Relaxed structures from a DFT study of atomic Cl adsorbed on Ru(0001) precovered with 11.8 O per nm²

They can include metastable forms and reference structures, such as a clean host or a free molecule. Learned potentials proposed many of the starting structures, and made any amorphous part.

A slab (ClO12Ru64), relaxed in rev-vdW-DF2 with the first 32 atoms held:
77
Lattice="10.8425 0 0 -5.4212 9.3898 0 0 0 22.5" pbc="T T F"
Ru 0 1.565 6
Ru 2.711 1.565 6
Ru 5.421 1.565 6
Ru 8.132 1.565 6
Ru -1.355 3.912 6
Ru 1.355 3.912 6
Ru 4.066 3.912 6
Ru 6.777 3.912 6
Ru -2.711 6.26 6
Ru 0 6.26 6
Ru 2.711 6.26 6
Ru 5.421 6.26 6
Ru -4.066 8.607 6
Ru -1.355 8.607 6
Ru 1.355 8.607 6
Ru 4.066 8.607 6
Ru 1.355 0.783 8.138
Ru 4.066 0.783 8.138
Ru 6.777 0.783 8.138
Ru 9.487 0.783 8.138
Ru 0 3.13 8.138
Ru 2.711 3.13 8.138
Ru 5.421 3.13 8.138
Ru 8.132 3.13 8.138
Ru -1.355 5.477 8.138
Ru 1.355 5.477 8.138
Ru 4.066 5.477 8.138
Ru 6.777 5.477 8.138
Ru -2.711 7.825 8.138
Ru 0 7.825 8.138
Ru 2.711 7.825 8.138
Ru 5.421 7.825 8.138
Ru 1.341 3.907 10.244
Ru 4.071 3.907 10.242
Ru -0.014 6.26 10.242
Ru 5.429 6.258 10.241
Ru 1.348 8.62 10.242
Ru 4.064 8.623 10.244
Ru -0.016 1.575 10.281
Ru 2.706 1.57 10.287
Ru 5.426 1.577 10.281
Ru 8.13 1.563 10.28
Ru -1.354 3.915 10.28
Ru 6.768 3.917 10.279
Ru -2.718 6.25 10.281
Ru 2.705 6.264 10.312
Ru -4.072 8.609 10.287
Ru -1.36 8.61 10.283
Ru 1.414 0.748 12.421
Ru 3.995 0.745 12.418
Ru 2.71 3.163 12.386
Ru 1.383 5.497 12.406
Ru 4.035 5.495 12.402
Ru 0.024 7.811 12.383
Ru 2.708 7.791 12.407
Ru 5.392 7.809 12.386
Ru -2.713 7.905 12.418
Ru 6.767 0.762 12.473
Ru 9.49 0.763 12.474
Ru 0.019 3.137 12.474
Ru 5.399 3.139 12.473
Ru 8.129 3.132 12.5
Ru -1.342 5.496 12.473
Ru 6.758 5.493 12.473
O 0.09 1.513 13.638
O 5.322 1.512 13.631
O -2.714 6.373 13.631
O 8.128 1.548 13.692
O -1.342 3.925 13.692
O 1.412 3.93 13.663
O 4.006 3.93 13.665
O 6.759 3.923 13.695
O 0.04 6.305 13.663
O 5.376 6.303 13.664
O 1.336 8.55 13.663
O 4.079 8.55 13.663
Cl 2.71 0 14.378

A slab (ClO12Ru64), relaxed in rev-vdW-DF2 with the first 32 atoms held:
77
Lattice="10.8425 0 0 -5.4212 9.3898 0 0 0 22.5" pbc="T T F"
Ru 0 1.565 6
Ru 2.711 1.565 6
Ru 5.421 1.565 6
Ru 8.132 1.565 6
Ru -1.355 3.912 6
Ru 1.355 3.912 6
Ru 4.066 3.912 6
Ru 6.777 3.912 6
Ru -2.711 6.26 6
Ru 0 6.26 6
Ru 2.711 6.26 6
Ru 5.421 6.26 6
Ru -4.066 8.607 6
Ru -1.355 8.607 6
Ru 1.355 8.607 6
Ru 4.066 8.607 6
Ru 1.355 0.783 8.138
Ru 4.066 0.783 8.138
Ru 6.777 0.783 8.138
Ru 9.487 0.783 8.138
Ru 0 3.13 8.138
Ru 2.711 3.13 8.138
Ru 5.421 3.13 8.138
Ru 8.132 3.13 8.138
Ru -1.355 5.477 8.138
Ru 1.355 5.477 8.138
Ru 4.066 5.477 8.138
Ru 6.777 5.477 8.138
Ru -2.711 7.825 8.138
Ru 0 7.825 8.138
Ru 2.711 7.825 8.138
Ru 5.421 7.825 8.138
Ru 0.022 1.579 10.259
Ru 2.705 1.563 10.28
Ru 5.404 1.581 10.261
Ru 8.123 1.564 10.272
Ru -1.331 3.902 10.251
Ru 1.344 3.903 10.281
Ru 4.072 3.894 10.26
Ru 6.744 3.899 10.25
Ru -2.714 6.285 10.251
Ru 0.013 6.271 10.307
Ru 2.701 6.259 10.263
Ru 5.413 6.259 10.27
Ru -4.045 8.627 10.259
Ru -1.368 8.614 10.281
Ru 1.352 8.605 10.261
Ru 4.055 8.605 10.27
Ru 6.872 0.739 12.402
Ru 9.408 0.773 12.422
Ru 8.131 3.132 12.405
Ru -1.356 5.478 12.399
Ru 6.776 5.476 12.405
Ru 1.328 5.552 12.445
Ru 4.076 5.586 12.396
Ru 0.054 7.77 12.448
Ru 5.37 7.761 12.419
Ru 1.325 0.766 12.499
Ru 4.087 0.788 12.469
Ru -0.031 3.123 12.457
Ru 5.444 3.147 12.466
Ru 2.724 3.151 12.466
Ru -2.737 7.803 12.457
Ru 2.797 7.881 12.499
O 5.529 1.521 13.637
O 1.354 3.974 13.621
O 4.079 4.031 13.635
O -1.305 8.575 13.618
O -0.098 1.526 13.666
O 2.717 1.573 13.691
O -1.371 3.921 13.654
O 6.798 3.926 13.656
O -2.712 6.24 13.65
O -4.151 8.54 13.663
O 8.122 0.042 13.8
O 4.094 7.015 13.796
Cl 0.927 6.795 14.479

A slab (ClO12Ru64), relaxed in rev-vdW-DF2 with the first 32 atoms held:
77
Lattice="10.8425 0 0 -5.4212 9.3898 0 0 0 22.5" pbc="T T F"
Ru 0 1.565 6
Ru 2.711 1.565 6
Ru 5.421 1.565 6
Ru 8.132 1.565 6
Ru -1.355 3.912 6
Ru 1.355 3.912 6
Ru 4.066 3.912 6
Ru 6.777 3.912 6
Ru -2.711 6.26 6
Ru 0 6.26 6
Ru 2.711 6.26 6
Ru 5.421 6.26 6
Ru -4.066 8.607 6
Ru -1.355 8.607 6
Ru 1.355 8.607 6
Ru 4.066 8.607 6
Ru 1.355 0.783 8.138
Ru 4.066 0.783 8.138
Ru 6.777 0.783 8.138
Ru 9.487 0.783 8.138
Ru 0 3.13 8.138
Ru 2.711 3.13 8.138
Ru 5.421 3.13 8.138
Ru 8.132 3.13 8.138
Ru -1.355 5.477 8.138
Ru 1.355 5.477 8.138
Ru 4.066 5.477 8.138
Ru 6.777 5.477 8.138
Ru -2.711 7.825 8.138
Ru 0 7.825 8.138
Ru 2.711 7.825 8.138
Ru 5.421 7.825 8.138
Ru 8.136 1.568 10.233
Ru 0 6.255 10.233
Ru 2.707 6.253 10.246
Ru 4.07 8.614 10.246
Ru -0.009 1.562 10.281
Ru 2.708 1.567 10.251
Ru 5.41 1.573 10.272
Ru -1.367 3.919 10.281
Ru 1.353 3.923 10.281
Ru 4.055 3.921 10.264
Ru 6.775 3.919 10.27
Ru -2.717 6.258 10.269
Ru 5.417 6.263 10.29
Ru -4.078 8.613 10.264
Ru -1.367 8.614 10.272
Ru 1.351 8.61 10.32
Ru 1.313 0.816 12.412
Ru 6.77 0.758 12.42
Ru 9.49 0.798 12.392
Ru -0.004 3.132 12.372
Ru 8.165 3.142 12.409
Ru 2.661 3.15 12.412
Ru -1.349 5.443 12.409
Ru 1.343 5.467 12.392
Ru 0.019 7.843 12.42
Ru 2.68 7.843 12.407
Ru 4.084 0.772 12.479
Ru 5.414 3.134 12.508
Ru 4.03 5.469 12.482
Ru 6.801 5.464 12.48
Ru -2.718 7.829 12.508
Ru 5.411 7.86 12.482
O 2.625 1.615 13.644
O 8.175 1.575 13.63
O 0.013 6.218 13.631
O 5.459 1.522 13.692
O 3.972 3.903 13.695
O 6.85 3.899 13.685
O -2.662 6.203 13.685
O 2.632 6.281 13.662
O 5.415 6.264 13.669
O -1.299 8.597 13.692
O -4.104 8.693 13.695
O 4.009 8.665 13.663
Cl -0.033 3.149 14.664

A slab (ClO12Ru64), relaxed in rev-vdW-DF2 with the first 32 atoms held:
77
Lattice="10.8425 0 0 -5.4212 9.3898 0 0 0 22.5" pbc="T T F"
Ru 0 1.565 6
Ru 2.711 1.565 6
Ru 5.421 1.565 6
Ru 8.132 1.565 6
Ru -1.355 3.912 6
Ru 1.355 3.912 6
Ru 4.066 3.912 6
Ru 6.777 3.912 6
Ru -2.711 6.26 6
Ru 0 6.26 6
Ru 2.711 6.26 6
Ru 5.421 6.26 6
Ru -4.066 8.607 6
Ru -1.355 8.607 6
Ru 1.355 8.607 6
Ru 4.066 8.607 6
Ru 1.355 0.783 8.138
Ru 4.066 0.783 8.138
Ru 6.777 0.783 8.138
Ru 9.487 0.783 8.138
Ru 0 3.13 8.138
Ru 2.711 3.13 8.138
Ru 5.421 3.13 8.138
Ru 8.132 3.13 8.138
Ru -1.355 5.477 8.138
Ru 1.355 5.477 8.138
Ru 4.066 5.477 8.138
Ru 6.777 5.477 8.138
Ru -2.711 7.825 8.138
Ru 0 7.825 8.138
Ru 2.711 7.825 8.138
Ru 5.421 7.825 8.138
Ru -0.007 6.259 10.243
Ru 5.423 6.257 10.246
Ru -0.011 1.571 10.276
Ru 2.706 1.569 10.287
Ru 5.423 1.573 10.277
Ru 8.128 1.568 10.275
Ru -1.359 3.91 10.259
Ru 1.336 3.916 10.269
Ru 4.079 3.915 10.267
Ru 6.771 3.911 10.262
Ru -2.717 6.249 10.281
Ru 2.707 6.262 10.289
Ru -4.076 8.613 10.258
Ru -1.354 8.613 10.256
Ru 1.355 8.617 10.262
Ru 4.057 8.618 10.265
Ru -2.714 7.848 12.307
Ru 1.42 0.735 12.409
Ru 3.995 0.731 12.406
Ru 2.71 3.126 12.407
Ru -1.39 5.524 12.412
Ru 6.811 5.523 12.415
Ru -0.038 7.809 12.386
Ru 5.456 7.812 12.387
Ru 6.759 0.766 12.467
Ru 9.496 0.767 12.467
Ru 0.017 3.133 12.472
Ru 5.402 3.131 12.473
Ru 8.128 3.156 12.475
Ru 1.342 5.484 12.506
Ru 4.08 5.483 12.504
Ru 2.709 7.822 12.489
O 0.089 1.511 13.628
O 5.324 1.509 13.629
O 8.129 1.568 13.678
O 1.387 3.857 13.684
O 4.032 3.858 13.685
O -1.368 3.982 13.663
O 6.786 3.981 13.668
O -0.125 6.329 13.687
O 2.711 6.27 13.706
O 5.547 6.332 13.687
O 1.266 8.591 13.664
O 4.153 8.593 13.664
Cl -2.712 9.197 14.341

A slab (ClO12Ru64), relaxed in rev-vdW-DF2 with the first 32 atoms held:
77
Lattice="10.8425 0 0 -5.4212 9.3898 0 0 0 22.5" pbc="T T F"
Ru 0 1.565 6
Ru 2.711 1.565 6
Ru 5.421 1.565 6
Ru 8.132 1.565 6
Ru -1.355 3.912 6
Ru 1.355 3.912 6
Ru 4.066 3.912 6
Ru 6.777 3.912 6
Ru -2.711 6.26 6
Ru 0 6.26 6
Ru 2.711 6.26 6
Ru 5.421 6.26 6
Ru -4.066 8.607 6
Ru -1.355 8.607 6
Ru 1.355 8.607 6
Ru 4.066 8.607 6
Ru 1.355 0.783 8.138
Ru 4.066 0.783 8.138
Ru 6.777 0.783 8.138
Ru 9.487 0.783 8.138
Ru 0 3.13 8.138
Ru 2.711 3.13 8.138
Ru 5.421 3.13 8.138
Ru 8.132 3.13 8.138
Ru -1.355 5.477 8.138
Ru 1.355 5.477 8.138
Ru 4.066 5.477 8.138
Ru 6.777 5.477 8.138
Ru -2.711 7.825 8.138
Ru 0 7.825 8.138
Ru 2.711 7.825 8.138
Ru 5.421 7.825 8.138
Ru 2.708 1.564 10.249
Ru 5.418 1.566 10.25
Ru -1.361 3.915 10.248
Ru 6.774 3.914 10.25
Ru 5.42 6.263 10.249
Ru -4.07 8.61 10.246
Ru 1.35 8.611 10.248
Ru 0.001 1.569 10.282
Ru 8.122 1.571 10.283
Ru 1.351 3.919 10.252
Ru 4.058 3.917 10.314
Ru -2.717 6.261 10.292
Ru 0.003 6.258 10.291
Ru 2.703 6.26 10.252
Ru -1.36 8.612 10.292
Ru 4.063 8.604 10.282
Ru 1.307 0.791 12.401
Ru 6.822 0.794 12.403
Ru 9.486 0.783 12.373
Ru -0.016 3.086 12.402
Ru 2.71 3.132 12.409
Ru 5.415 3.134 12.408
Ru 8.144 3.085 12.403
Ru 4.064 5.477 12.409
Ru 2.741 7.86 12.402
Ru 5.39 7.862 12.401
Ru 4.064 0.809 12.475
Ru -1.355 5.469 12.498
Ru 1.376 5.465 12.477
Ru 6.752 5.466 12.475
Ru -2.721 7.831 12.498
Ru 0.007 7.828 12.498
O 2.66 1.605 13.657
O 5.468 1.607 13.655
O -1.357 3.797 13.668
O 1.366 3.849 13.659
O 6.764 3.85 13.655
O -2.737 6.244 13.694
O 0.024 6.246 13.697
O 2.77 6.282 13.659
O 5.362 6.283 13.657
O -1.355 8.638 13.694
O -4.168 8.666 13.672
O 1.455 8.666 13.668
Cl 9.485 0.782 14.667
